Relaxed point defects in Sr3Sc2O5Te (P4/mmm)

Each is one defect in a periodic cell, named by the atoms that it adds and removes. Nearby atoms may have rearranged, and its site needn't be the most stable one. Unless it was free, the lattice is the bulk crystal's, which may come from another functional.

Sr in place of one Sc atom (O40Sc15Sr25Te8, charge -1), loosely relaxed in r2SCAN:
88
Lattice="-8.2586 -8.2586 0 8.2586 -8.2586 0 0 -8.2586 11.1786" pbc="T T T"
Sr -4.047 -12.41 0.022
Sr 0.103 -8.221 0
Sr 4.087 -8.245 0.003
O 2.12 -6.456 0.005
Sr -0.138 -4.137 0.035
Sc -2.071 -14.423 1.941
Sc -6.189 -10.32 1.92
Sc -2.065 -10.343 1.901
Sc 6.201 -10.319 1.908
Sc 2.063 -10.247 1.939
Sc -2.089 -6.171 1.935
O -2.038 -8.272 2.011
O 6.149 -8.258 2.049
Sc 2.069 -6.194 1.967
Sr 2.099 -14.522 2.087
O 2.097 -12.208 2.149
O 4.147 -10.254 2.147
O -0.004 -6.175 2.132
O 2.062 -4.137 2.131
O -4.11 -10.372 2.159
O -0.013 -10.276 2.16
O 4.119 -6.174 2.228
O -0.013 -2.101 2.154
O -2.08 -12.364 2.332
O -2.046 -4.098 2.299
O 2.055 -8.212 2.382
O -0.182 -14.467 2.456
O -3.911 -6.218 2.624
O -6.186 -8.519 2.679
Sr -0.057 -16.558 3.738
Sr -4.135 -12.377 3.7
Sr 0.012 -12.359 3.685
Sr 4.139 -12.334 3.712
Sr -0.039 -8.238 3.667
Sr 4.153 -8.239 3.688
Sr 0.004 -4.122 3.68
Sr -4.064 -8.335 3.776
Te 2.058 -6.174 5.547
Te -2.054 -18.582 5.603
Te -2.078 -14.451 5.639
Te -2.058 -10.332 5.621
Te 2.059 -10.325 5.578
Te 2.06 -18.631 5.731
Te 6.232 -14.46 5.672
Te 2.044 -14.442 5.715
Sr -4.126 -16.53 7.389
Sr -0.007 -8.261 7.405
Sr 0.037 -20.681 7.467
Sr -0.018 -16.495 7.499
Sr 4.135 -16.504 7.484
Sr -4.153 -12.41 7.451
Sr 0.013 -12.409 7.48
Sr 4.115 -12.408 7.471
O -6.202 -16.56 8.691
O -2.038 -20.648 8.82
O -4.136 -14.485 8.831
O -2.08 -12.383 8.833
O -4.126 -18.578 8.944
O 2.053 -16.507 8.853
O 0.013 -22.739 8.976
O -0.003 -18.604 9.004
O 4.131 -18.595 9.003
O 4.138 -14.455 9
O -0.001 -10.314 8.959
O -2.082 -16.522 9.106
O 6.201 -16.517 9.095
O -0.023 -14.45 9.099
O 2.064 -12.388 9.071
O 2.074 -20.661 9.208
Sc -2.07 -18.605 9.165
Sc 2.063 -18.554 9.191
Sc -6.169 -14.529 9.198
Sc 2.069 -14.46 9.219
Sc -2.111 -14.427 9.202
Sc 6.207 -14.433 9.191
Sc -2.059 -10.336 9.169
Sc 2.069 -10.311 9.17
Sr -0.095 -20.564 11.049
Sr -4.115 -16.599 11.03
O -6.11 -15.044 11.045
Sr 0.081 -8.317 11.011
O -2.032 -22.4 11.149
Sr 4.162 -20.494 11.106
O -2.1 -18.882 11.123
O -6.18 -18.279 11.127
O 2.082 -18.252 11.148
O -2.057 -10.584 11.128
O -2.283 -14.16 11.152

Sc in place of one O atom (O39Sc17Sr24Te8, charge +1, atomic moments summing to 1.3 μB), relaxed in r2SCAN:
88
Lattice="-8.2586 -8.2586 0 8.2586 -8.2586 0 0 -8.2586 11.1786" pbc="T T T"
Sr -3.981 -12.345 0.007
Sr 4.126 -12.252 0.001
Sr 0.127 -11.588 0.001
O -6.017 -10.432 -0.001
O -2.181 -10.328 -0.001
O 6.069 -10.323 0.001
O 2.251 -10.215 0.001
Sr -4.145 -8.408 0.002
Sr 4.275 -8.3 0.005
O 1.987 -6.201 -0.001
Sr 0.119 -0.802 0
Sc 2.124 -14.452 1.839
Sc -6.123 -10.385 2.015
Sc 6.178 -10.356 2.013
Sc -2.079 -10.294 2.01
Sc 2.139 -10.265 2.016
Sc -2.057 -6.192 1.954
Sc 2.083 -6.198 1.999
Sc -2.173 -14.454 2.063
O -0.025 -14.452 2.074
O 0.021 -10.283 2.134
O -4.127 -6.193 2.079
O 0.02 -2.106 2.136
O -2.096 -12.377 2.248
O 2.096 -12.361 2.191
O -6.161 -8.288 2.187
O 6.164 -8.272 2.246
O -2.071 -8.243 2.248
O 0.013 -6.195 2.215
O -4.108 -10.318 2.286
O 4.152 -10.328 2.299
O 2.084 -8.241 2.303
O 4.109 -6.193 2.294
O 2.083 -4.151 2.296
O -2.073 -4.145 2.259
Sr 0.037 -16.515 3.641
Sr 0.037 -12.392 3.642
Sr 4.109 -12.423 3.707
Sr -4.148 -8.223 3.701
Sr 0.002 -8.243 3.733
Sr 0.002 -4.146 3.734
Sr -4.128 -12.378 3.783
Sr 4.131 -8.269 3.785
Te -2.046 -14.45 5.544
Te -2.035 -18.584 5.593
Te 2.054 -18.586 5.583
Te 2.048 -14.45 5.558
Te 6.213 -14.451 5.637
Te -6.21 -14.45 5.617
Te -2.034 -10.326 5.585
Te 2.053 -10.326 5.592
Sr 0.004 -16.503 7.443
Sr 4.131 -16.53 7.392
Sr 0.002 -12.405 7.443
Sr 4.13 -12.377 7.395
Sr 0.04 -20.648 7.535
Sr -4.148 -16.483 7.475
Sr -4.15 -12.423 7.472
Sr 0.038 -8.256 7.535
O -2.094 -20.634 8.925
O -4.108 -18.577 8.888
O 4.151 -18.588 8.878
O -2.07 -16.502 8.929
O 2.083 -16.498 8.874
O 6.164 -16.528 8.93
O 4.108 -14.454 8.877
O -2.072 -12.402 8.92
O 2.08 -12.408 8.881
O 2.097 -20.618 8.99
O 0.022 -18.54 9.046
O -6.162 -16.545 8.99
O 0.014 -14.454 8.964
O 0.019 -10.365 9.045
O -0.024 -22.711 9.094
O -4.127 -14.452 9.095
Sc 6.084 -14.451 9.107
Sc -2.079 -18.552 9.167
Sc 2.14 -18.521 9.165
Sc -2.057 -14.452 9.22
Sc 2.085 -14.455 9.179
Sc -2.082 -10.354 9.168
Sc 2.136 -10.383 9.163
Sc -6.134 -14.452 9.339
Sc -0.124 -22.711 11.172
Sr 0.042 -16.297 11.174
O 6.004 -14.452 11.177
O -1.824 -14.442 11.177
Sr 0.059 -12.609 11.171

Sc in place of one O atom (O39Sc17Sr24Te8, charge +3), loosely relaxed in r2SCAN:
88
Lattice="-8.2586 -8.2586 0 8.2586 -8.2586 0 0 -8.2586 11.1786" pbc="T T T"
Sr 4.32 -8.35 0.032
Sr -4.334 -8.335 0.04
O 1.8 -6.253 0.028
O -1.792 -6.246 0.027
Sr -0.001 -8.205 0.112
O -1.665 -13.999 0.163
O 1.674 -14 0.164
Sc 0.005 -15.088 0.773
O -6.706 -8.032 1.699
O 6.707 -8.027 1.7
Sc -6.203 -10.43 1.93
Sc 6.199 -10.434 1.93
O 0.003 -10.337 2.026
Sc -2.116 -10.242 1.953
Sc 2.119 -10.242 1.954
Sc -2.034 -6.203 1.985
Sc 2.034 -6.202 1.987
Sc -2.237 -14.249 2.15
O -4.115 -6.374 2.057
O 4.114 -6.357 2.084
O -0.002 -2.193 2.138
Sc 2.24 -14.249 2.156
O -4.216 -10.085 2.226
O 4.218 -10.081 2.235
O -1.982 -8.242 2.33
O 1.988 -8.241 2.331
O 0 -6.146 2.326
O -2.161 -4.143 2.299
O 2.154 -4.141 2.295
O -2.21 -12.257 2.4
O 2.22 -12.259 2.398
Sr 0.001 -16.595 3.699
Sr -0.001 -12.211 3.727
Sr -0.002 -4.144 3.745
Sr -4.201 -12.262 3.83
Sr 4.201 -12.254 3.842
Sr -4.008 -8.244 3.829
Sr 0.001 -8.226 3.795
Sr 4.007 -8.24 3.835
Te -2.052 -14.455 5.348
Te 2.063 -14.449 5.339
Te -2.056 -18.532 5.584
Te 2.059 -18.528 5.57
Te -6.203 -14.429 5.66
Te 6.197 -14.433 5.651
Te -2.061 -10.307 5.709
Te 2.062 -10.305 5.717
Sr 0.002 -12.495 7.408
Sr -0.003 -20.618 7.466
Sr -4.205 -16.471 7.537
Sr 0.001 -16.487 7.452
Sr 4.205 -16.47 7.532
Sr 4.194 -12.451 7.456
Sr -4.193 -12.45 7.454
Sr 0 -8.239 7.561
O -2.111 -16.501 8.826
O 2.112 -16.501 8.823
O 0 -22.673 8.883
O -4.136 -18.609 8.885
O 4.133 -18.606 8.878
O 0.002 -14.46 8.915
O -2.129 -12.488 8.857
O 2.128 -12.486 8.863
O -0.002 -10.501 8.925
O -2.064 -20.614 8.962
O 2.062 -20.613 8.962
O 0 -18.532 9.073
Sc -2.117 -10.452 9.087
Sc 2.112 -10.448 9.088
Sc -2.091 -18.523 9.166
Sc 2.09 -18.523 9.166
O -6.261 -16.551 9.215
O 6.26 -16.553 9.214
O 4.202 -14.467 9.249
O -4.201 -14.468 9.255
Sc -2.084 -14.509 9.257
Sc 2.087 -14.51 9.258
Sc -6.292 -14.403 9.362
Sc 6.291 -14.404 9.365
Sr -4.064 -20.564 11.022
Sr 4.063 -20.578 11.026
Sr -0.004 -9.306 10.973
Sr -0.004 -20.213 11.076
Sr 0.006 -12.692 11.057
O -2.147 -10.581 11.122
O 2.139 -10.582 11.122
O -2.22 -18.544 11.159
O 2.231 -18.536 11.16

Sc in place of one O atom (O39Sc17Sr24Te8, charge +5), relaxed in r2SCAN:
88
Lattice="-8.2586 -8.2586 0 8.2586 -8.2586 0 0 -8.2586 11.1786" pbc="T T T"
O -2.142 -10.409 0.021
O 2.022 -9.952 0.045
Sr 0.087 -11.933 0.097
Sr -0.023 -4.417 0.14
Sr -3.986 -4.045 0.052
O 2.053 -2.518 0.145
O -1.921 -2.293 0.085
Sr -4.029 -12.362 0.236
Sr 0.209 -0.923 0.41
O 0.097 -14.5 1.265
O -4.247 -6.247 1.716
Sc -2.008 -14.427 1.82
Sc -2.088 -6.272 1.903
Sc 2.026 -14.532 2.012
O 2.002 -12.413 2.035
Sc -2.063 -10.31 1.999
Sc 2.092 -10.216 1.997
Sc 2.11 -6.263 1.956
Sc 6.199 -10.446 2.09
O 6.36 -8.283 2.054
O 4.223 -6.231 2.094
Sc -6.103 -10.568 2.185
O 0.007 -10.264 2.182
O 4.155 -10.325 2.15
O -6.267 -8.381 2.193
O -0.004 -6.231 2.185
O -1.942 -12.429 2.26
O -4.09 -10.487 2.336
O -2.138 -8.276 2.288
O -2.143 -4.243 2.273
O 0.034 -2.285 2.365
O 2.111 -8.225 2.464
O 2.141 -4.3 2.522
Sr 4.069 -12.399 3.626
Sr 0.017 -12.235 3.749
Sr -4.152 -8.351 3.68
Sr -0.023 -8.233 3.731
Sr 4.229 -8.232 3.677
Sr -0.005 -16.696 3.789
Sr -4.012 -12.51 3.832
Sr -0.019 -4.305 3.802
Te 2.014 -14.468 5.204
Te 6.146 -10.336 5.447
Te -1.973 -14.459 5.536
Te -6.172 -10.385 5.601
Te 2.059 -10.231 5.556
Te 6.156 -14.493 5.685
Te -2.043 -10.28 5.663
Te -6.192 -14.432 5.997
Sr 3.99 -12.325 7.21
Sr -3.953 -16.5 7.313
Sr 4.011 -16.546 7.316
Sr -0.116 -20.403 7.372
Sr 0.003 -16.524 7.419
Sr 0.009 -12.377 7.424
Sr -0.045 -8.314 7.43
Sr -4.013 -12.24 7.519
O -2.332 -20.467 8.671
O 4.056 -14.527 8.695
O 2.014 -16.49 8.798
O 2.122 -12.436 8.782
O -1.995 -16.498 8.896
O 0.026 -14.422 8.853
Sc 5.944 -14.17 8.913
O -0.026 -22.175 9.017
O -4.267 -18.223 9.032
Sc -6.103 -14.23 8.98
O -2.05 -12.342 8.965
O 0.129 -10.258 8.979
O 0.002 -18.619 9.077
O 4.262 -18.337 9.08
O -4.128 -14.572 9.051
Sc -2.138 -18.513 9.237
Sc 2.056 -14.475 9.191
Sc -2.008 -14.445 9.168
Sc 2.121 -18.468 9.289
Sc 2.101 -10.576 9.336
Sc -1.947 -10.311 9.303
O 2.353 -20.568 9.417
O 6.651 -16.322 9.425
O -6.631 -15.789 10.198
Sc -0.32 -23.333 10.507
Sr -4.142 -16.427 11.043
O 6.042 -14.166 10.984
Sr 0.038 -16.453 11.104
O -1.866 -14.498 11.131
Sr 4.337 -16.546 11.165
O 1.983 -14.472 11.162

Sc in place of one O atom (O39Sc17Sr24Te8, charge -1, atomic moments summing to 1.6 μB), relaxed in r2SCAN:
88
Lattice="-8.2586 -8.2586 0 8.2586 -8.2586 0 0 -8.2586 11.1786" pbc="T T T"
Sc -0.148 -14.454 0.013
Sr -3.97 -12.385 0.019
Sr 4.091 -12.312 0.009
O 6.035 -10.284 -0.001
Sr -4.175 -8.347 0.01
Sr 4.282 -8.257 0.019
O -1.786 -6.182 0
O 5.885 -6.193 0.002
Sc 2.069 -14.452 1.742
Sc -2.128 -14.454 2.034
Sc -6.112 -10.38 2.013
Sc -2.077 -10.305 1.991
Sc 2.149 -10.269 2.015
Sc 6.179 -10.343 1.996
O -4.127 -6.191 2.014
Sc -2.059 -6.191 1.951
Sc 2.094 -6.197 2.009
O 0.022 -10.275 2.123
O 0.021 -2.114 2.123
O -0.005 -14.454 2.162
O 2.103 -12.325 2.242
O -6.155 -8.323 2.236
O -2.073 -8.246 2.232
O 0.014 -6.194 2.221
O -2.076 -4.141 2.247
O -2.097 -12.367 2.278
O -4.1 -10.327 2.321
O 4.158 -10.319 2.335
O 6.162 -8.282 2.279
O 2.078 -8.239 2.305
O 4.094 -6.193 2.314
O 2.077 -4.152 2.298
Sr 0.048 -16.502 3.633
Sr 0.047 -12.406 3.634
Sr 4.093 -12.435 3.688
Sr -0.001 -8.252 3.716
Sr -4.165 -8.21 3.679
Sr 0 -4.136 3.718
Sr -4.116 -12.391 3.78
Sr 4.143 -8.255 3.783
Te -2.04 -18.586 5.592
Te -2.062 -14.448 5.599
Te 2.051 -14.446 5.6
Te -6.193 -10.331 5.585
Te -2.038 -10.329 5.581
Te 2.064 -10.328 5.593
Te -2.055 -6.19 5.573
Te 2.049 -6.189 5.576
Sr 4.147 -16.512 7.396
Sr 4.146 -12.397 7.399
Sr 0.046 -20.666 7.54
Sr -4.174 -16.464 7.504
Sr 0 -16.509 7.455
Sr -4.174 -12.443 7.499
Sr -0.002 -12.399 7.454
Sr 0.043 -8.24 7.54
O -4.103 -18.585 8.837
O 4.156 -18.581 8.826
O -2.09 -20.624 8.903
O -2.075 -16.503 8.941
O 2.076 -16.494 8.87
O 6.168 -16.541 8.905
O 4.095 -14.455 8.85
O -2.078 -12.402 8.932
O 2.073 -12.414 8.877
O -0.017 -22.712 9.031
O 2.088 -20.579 8.958
O 0.021 -18.524 9.039
O -6.173 -16.584 8.957
O 0.012 -14.454 8.963
O 0.017 -10.384 9.041
Sc -2.082 -18.561 9.175
Sc 2.154 -18.521 9.158
O -4.133 -14.453 9.169
Sc -2.064 -14.452 9.227
Sc 2.099 -14.456 9.167
Sc 6.128 -14.454 9.156
Sc 2.15 -10.383 9.156
Sc -2.086 -10.346 9.179
Sc -6.201 -14.453 9.454
Sr 0.185 -19.871 11.157
O -5.979 -18.699 11.175
O -2.214 -18.627 11.173
O 2.29 -18.466 11.177
Sr 0.058 -16.298 11.169
O 1.994 -14.46 11.177
Sr 0.076 -12.605 11.164
Sr 0.177 -9.033 11.157

Sc in place of one O atom (O39Sc17Sr24Te8, charge -3), relaxed in r2SCAN:
88
Lattice="-8.2586 -8.2586 0 8.2586 -8.2586 0 0 -8.2586 11.1786" pbc="T T T"
Sr 4.096 -12.194 0.048
O -5.926 -10.477 0
O -2.236 -10.468 0
O -1.971 -6.188 0.012
O 1.992 -6.199 0.003
Sr -4.163 -8.455 0.06
Sc 2.132 -14.452 1.688
Sc -2.08 -14.458 2.034
Sc -6.109 -10.405 2.019
Sc -2.089 -10.362 2
Sc 6.168 -10.288 1.997
Sc 2.151 -10.245 2.017
Sc -2.135 -6.193 1.982
Sc 2.059 -6.197 2.03
O 0.052 -14.454 2.144
O -0.043 -6.195 2.139
O 2.151 -12.295 2.219
O 0.019 -10.29 2.172
O -6.106 -8.354 2.219
O -2.105 -8.278 2.182
O 4.093 -6.197 2.153
O -2.105 -4.111 2.189
O 0.019 -2.101 2.173
O -4.141 -6.194 2.3
O 2.05 -4.163 2.35
O -2.079 -12.387 2.369
O -4.101 -10.363 2.362
O 4.157 -10.284 2.365
O 6.182 -8.266 2.375
O 2.049 -8.23 2.35
Sr 0.093 -16.474 3.614
Sr 0.092 -12.434 3.613
Sr 4.087 -12.407 3.717
Sr -0.039 -8.262 3.695
Sr -4.171 -8.24 3.716
Sr -0.039 -4.127 3.697
Sr -4.114 -12.43 3.764
Sr 4.144 -8.219 3.766
Te 2.038 -6.194 5.502
Te -2.033 -18.582 5.588
Te -2.044 -14.452 5.602
Te -6.2 -10.325 5.584
Te -2.032 -10.329 5.581
Te 2.058 -10.329 5.586
Te -2.039 -6.192 5.569
Te 2.037 -14.449 5.666
Sr 4.162 -16.467 7.415
Sr 4.163 -12.439 7.418
Sr -4.167 -16.496 7.476
Sr -0.029 -16.51 7.48
Sr -4.167 -12.409 7.472
Sr -0.029 -12.395 7.48
Sr 0.102 -8.228 7.548
Sr 0.101 -20.678 7.551
O -2.053 -20.634 8.816
O -4.093 -18.628 8.795
O 4.165 -18.536 8.793
O 2.063 -16.483 8.834
O 6.207 -16.529 8.807
O 2.063 -12.422 8.838
O -4.138 -14.452 8.861
O 0.057 -22.711 9.012
O 2.137 -20.547 8.955
O 0.024 -18.527 8.994
O -6.123 -16.617 8.954
O -2.093 -16.527 8.999
O 4.094 -14.454 9.041
O -2.095 -12.374 8.994
O 0.024 -10.379 8.996
O -0.049 -14.452 9.054
Sc 6.206 -14.453 9.12
Sc -2.086 -18.605 9.179
Sc 2.165 -18.501 9.156
Sc -2.144 -14.45 9.225
Sc 2.076 -14.452 9.155
Sc 2.167 -10.404 9.159
Sc -2.086 -10.296 9.177
Sc -6.126 -14.454 9.491
Sc -0.133 -22.712 11.177
Sr 0.189 -19.802 11.157
O 2.333 -18.429 11.177
O 6.02 -18.437 11.176
Sr 4.217 -16.327 11.171
Sr -0.03 -16.218 11.168
O 5.959 -14.457 11.17
Sr -0.022 -12.687 11.162
Sr 4.23 -12.575 11.17
Sr 0.188 -9.104 11.157

Sc in place of one O atom (O39Sc17Sr24Te8, charge +2, atomic moments summing to 0.7 μB), relaxed in r2SCAN:
88
Lattice="-8.2586 -8.2586 0 8.2586 -8.2586 0 0 -8.2586 11.1786" pbc="T T T"
Sr -3.935 -12.331 0.002
Sr 0.095 -11.551 0.004
O 6.108 -10.371 0
O -2.147 -10.28 0
O 2.2 -10.16 -0.001
Sr 4.319 -8.314 0
O 2.197 -2.228 0.001
Sr 0.092 -0.84 0.004
Sc 2.14 -14.454 1.936
O -0.01 -14.452 2.042
Sc -6.128 -10.412 2.011
Sc 6.178 -10.376 2.015
Sc -2.08 -10.27 2.015
Sc 2.131 -10.237 2.009
Sc -2.041 -6.19 1.952
Sc 2.072 -6.195 1.989
Sc -2.174 -14.453 2.089
O 2.088 -12.366 2.102
O 0.02 -10.272 2.138
O -6.171 -8.283 2.103
O -4.118 -6.193 2.054
O 0.02 -2.115 2.14
O -2.085 -12.37 2.21
O 6.174 -8.277 2.208
O -4.112 -10.318 2.27
O 4.147 -10.327 2.273
O -2.072 -8.233 2.287
O 2.082 -8.229 2.336
O 0.014 -6.192 2.27
O 4.109 -6.194 2.261
O -2.072 -4.152 2.295
O 2.082 -4.161 2.336
Sr 0.028 -16.538 3.632
Sr 0.029 -12.368 3.63
Sr 4.121 -12.408 3.707
Sr -4.137 -8.237 3.705
Sr -4.128 -12.378 3.78
Sr 4.13 -8.269 3.78
Sr 0.002 -8.229 3.759
Sr 0.002 -4.157 3.762
Te -2.046 -14.455 5.482
Te 2.056 -14.454 5.468
Te -2.046 -18.584 5.591
Te 2.057 -18.584 5.586
Te -2.045 -10.324 5.587
Te 2.056 -10.322 5.59
Te -6.201 -14.454 5.713
Te 6.211 -14.453 5.703
Sr 0.003 -16.492 7.416
Sr 4.129 -16.533 7.395
Sr 0.004 -12.417 7.416
Sr 4.127 -12.376 7.398
Sr 0.032 -20.624 7.547
Sr -4.133 -16.5 7.471
Sr -4.135 -12.407 7.469
Sr 0.031 -8.282 7.546
O 2.08 -16.488 8.84
O 2.079 -12.418 8.846
O -4.112 -18.579 8.91
O 4.147 -18.588 8.906
O -2.07 -16.496 8.894
O 0.014 -14.455 8.91
O 4.108 -14.455 8.912
O -2.071 -12.412 8.886
O -2.086 -20.63 8.964
O 0.021 -18.533 9.044
O 6.173 -16.536 8.966
O 0.02 -10.375 9.044
O -0.009 -22.713 9.125
O 2.091 -20.623 9.076
O -6.167 -16.54 9.075
O -4.116 -14.453 9.122
Sc 6.083 -14.454 9.075
Sc -2.079 -18.533 9.164
Sc 2.131 -18.495 9.169
Sc -6.116 -14.453 9.238
Sc -2.041 -14.453 9.222
Sc 2.074 -14.454 9.188
Sc -2.081 -10.376 9.164
Sc 2.13 -10.409 9.171
Sc -0.155 -22.708 11.17
Sr 4.08 -20.514 11.175
Sr -4.179 -16.654 11.176
Sr 0.045 -16.31 11.173
O 1.921 -14.456 11.177
O 6.061 -14.452 11.175
O -1.782 -14.447 11.177
Sr 0.054 -12.593 11.17

Sc in place of one O atom (O39Sc17Sr24Te8, charge +4, atomic moments summing to 0.5 μB), loosely relaxed in r2SCAN:
88
Lattice="-8.2586 -8.2586 0 8.2586 -8.2586 0 0 -8.2586 11.1786" pbc="T T T"
Sr -4.372 -8.367 0.043
Sr 4.367 -8.374 0.043
O -1.755 -6.28 0.021
O 1.759 -6.28 0.021
O -1.798 -13.856 0.117
O 1.8 -13.857 0.117
Sr 0.003 -8.224 0.102
Sc 0.001 -14.915 0.396
O -1.449 -16.126 1.546
O 1.448 -16.126 1.546
Sc -6.186 -10.542 1.982
Sc 6.185 -10.544 1.982
O 0.002 -10.318 2.027
Sc -2.12 -10.244 1.953
Sc 2.121 -10.244 1.953
Sc -2.025 -6.242 1.967
Sc 2.026 -6.24 1.968
Sc -2.244 -14.249 2.085
Sc 2.244 -14.249 2.085
O -4.12 -6.387 2.072
O 4.119 -6.378 2.083
O -4.229 -10.076 2.223
O 4.23 -10.075 2.224
O -0.001 -2.19 2.171
O -2.178 -12.251 2.429
O 2.182 -12.251 2.428
O -1.989 -8.252 2.375
O 1.992 -8.252 2.376
O 0.001 -6.178 2.365
O -2.167 -4.202 2.359
O 2.165 -4.201 2.359
Sr -0.003 -16.596 3.594
Sr 0 -12.142 3.771
Sr -0.001 -8.239 3.839
Sr -0.001 -4.199 3.792
Sr -4.163 -12.302 3.87
Sr 4.165 -12.299 3.874
Sr -3.986 -8.248 3.865
Sr 3.99 -8.246 3.865
Te -2.041 -14.471 5.309
Te 2.043 -14.467 5.305
Te -2.056 -18.52 5.501
Te -6.201 -10.267 5.499
Te -2.052 -10.304 5.727
Te 2.051 -10.307 5.728
Te -6.226 -14.457 5.776
Te 6.223 -14.458 5.774
Sr -0.001 -20.538 7.419
Sr 0 -16.48 7.39
Sr -0.001 -12.489 7.397
Sr -4.149 -12.433 7.442
Sr 4.152 -12.434 7.443
Sr -4.197 -16.498 7.53
Sr 4.199 -16.499 7.53
Sr -0.002 -8.275 7.65
O -2.108 -16.506 8.786
O 2.108 -16.505 8.785
O -2.024 -20.613 8.876
O 2.024 -20.613 8.875
O -4.131 -18.645 8.924
O 4.131 -18.644 8.924
O 0.001 -14.467 8.876
O -2.094 -12.485 8.885
O 2.093 -12.484 8.884
O 0 -18.517 9.037
O 0 -10.475 8.975
Sc -2.104 -10.447 9.128
Sc 2.104 -10.445 9.129
Sc -2.089 -18.513 9.152
Sc 2.09 -18.513 9.152
O -6.185 -16.554 9.223
O 6.184 -16.554 9.227
O -4.166 -14.436 9.239
O 4.167 -14.436 9.234
Sc -2.066 -14.522 9.253
Sc 2.068 -14.521 9.254
Sc -6.207 -14.372 9.313
Sc 6.206 -14.373 9.315
O 0.001 -22.888 9.411
Sr -4.048 -20.563 10.996
Sr 4.047 -20.568 10.998
Sr 0.002 -12.695 10.977
Sr -0.001 -20.11 11.052
Sr -0.002 -9.301 11.101
O -2.189 -18.544 11.151
O 2.191 -18.542 11.151
O -2.137 -10.6 11.167
O 2.134 -10.599 11.167

Sc in place of one O atom (O39Sc17Sr24Te8, charge -2, atomic moments summing to 0.9 μB), loosely relaxed in r2SCAN:
88
Lattice="-8.2586 -8.2586 0 8.2586 -8.2586 0 0 -8.2586 11.1786" pbc="T T T"
Sc -0.248 -14.449 0.018
Sr -3.991 -12.415 0.014
Sr 4.117 -12.327 0.018
Sr -4.147 -8.329 0.021
Sr 4.261 -8.231 0.015
O 5.805 -6.195 -0.001
Sc 2.094 -14.452 1.651
Sc -6.103 -10.378 2.009
Sc -2.078 -10.322 1.993
Sc 2.157 -10.271 2.01
Sc 6.177 -10.327 1.995
Sc -2.074 -6.192 1.972
Sc 2.086 -6.196 2.018
Sc -2.146 -14.455 2.052
O -0.014 -14.454 2.136
O 0.027 -10.285 2.124
O 0.026 -2.107 2.127
O 2.12 -12.323 2.203
O -6.138 -8.326 2.198
O -2.066 -8.258 2.214
O -4.1 -6.195 2.163
O 0.005 -6.195 2.202
O -2.069 -4.13 2.226
O -2.1 -12.371 2.303
O -4.097 -10.338 2.336
O 4.161 -10.314 2.344
O 6.159 -8.278 2.303
O 2.074 -8.24 2.3
O 4.074 -6.196 2.334
O 2.073 -4.15 2.299
Sr 0.064 -16.48 3.603
Sr 0.062 -12.427 3.602
Sr 4.094 -12.442 3.689
Sr -0.009 -8.264 3.703
Sr -4.162 -8.21 3.684
Sr -0.009 -4.126 3.706
Sr -4.118 -12.392 3.785
Sr 4.141 -8.258 3.786
Te -2.019 -18.59 5.588
Te -2.053 -14.446 5.601
Te 2.038 -14.441 5.603
Te -6.194 -10.334 5.583
Te -2.021 -10.331 5.586
Te 2.064 -10.333 5.593
Te -2.045 -6.186 5.575
Te 2.039 -6.18 5.576
Sr 4.147 -16.512 7.392
Sr 4.147 -12.393 7.391
Sr -4.174 -16.458 7.505
Sr -0.005 -16.519 7.469
Sr -4.175 -12.445 7.501
Sr -0.006 -12.386 7.465
Sr 0.058 -20.689 7.57
Sr 0.057 -8.216 7.571
O -4.098 -18.593 8.82
O 4.161 -18.571 8.816
O 4.08 -14.451 8.826
O -2.095 -20.63 8.882
O 2.075 -16.495 8.874
O 6.166 -16.535 8.883
O -2.07 -12.39 8.949
O 2.073 -12.412 8.875
O 2.101 -20.577 8.993
O 0.025 -18.532 9.034
O -6.158 -16.587 8.994
O -2.069 -16.513 8.957
O 0.005 -14.45 8.981
O -4.108 -14.45 9.015
O 0.025 -10.375 9.036
O -0.026 -22.71 9.065
Sc 6.112 -14.453 9.141
Sc -2.082 -18.576 9.177
Sc 2.162 -18.524 9.161
Sc -2.079 -14.452 9.207
Sc 2.093 -14.454 9.156
Sc 2.16 -10.381 9.16
Sc -2.083 -10.329 9.179
Sc -6.176 -14.453 9.545
Sr 0.204 -19.858 11.152
O -5.965 -18.728 11.176
O -2.197 -18.647 11.175
O 6.054 -18.521 11.177
O 2.298 -18.44 11.176
Sr 0.038 -16.288 11.168
O 2.015 -14.456 11.176
O -1.855 -14.445 11.177
Sr 0.052 -12.616 11.162
Sr 0.2 -9.051 11.157
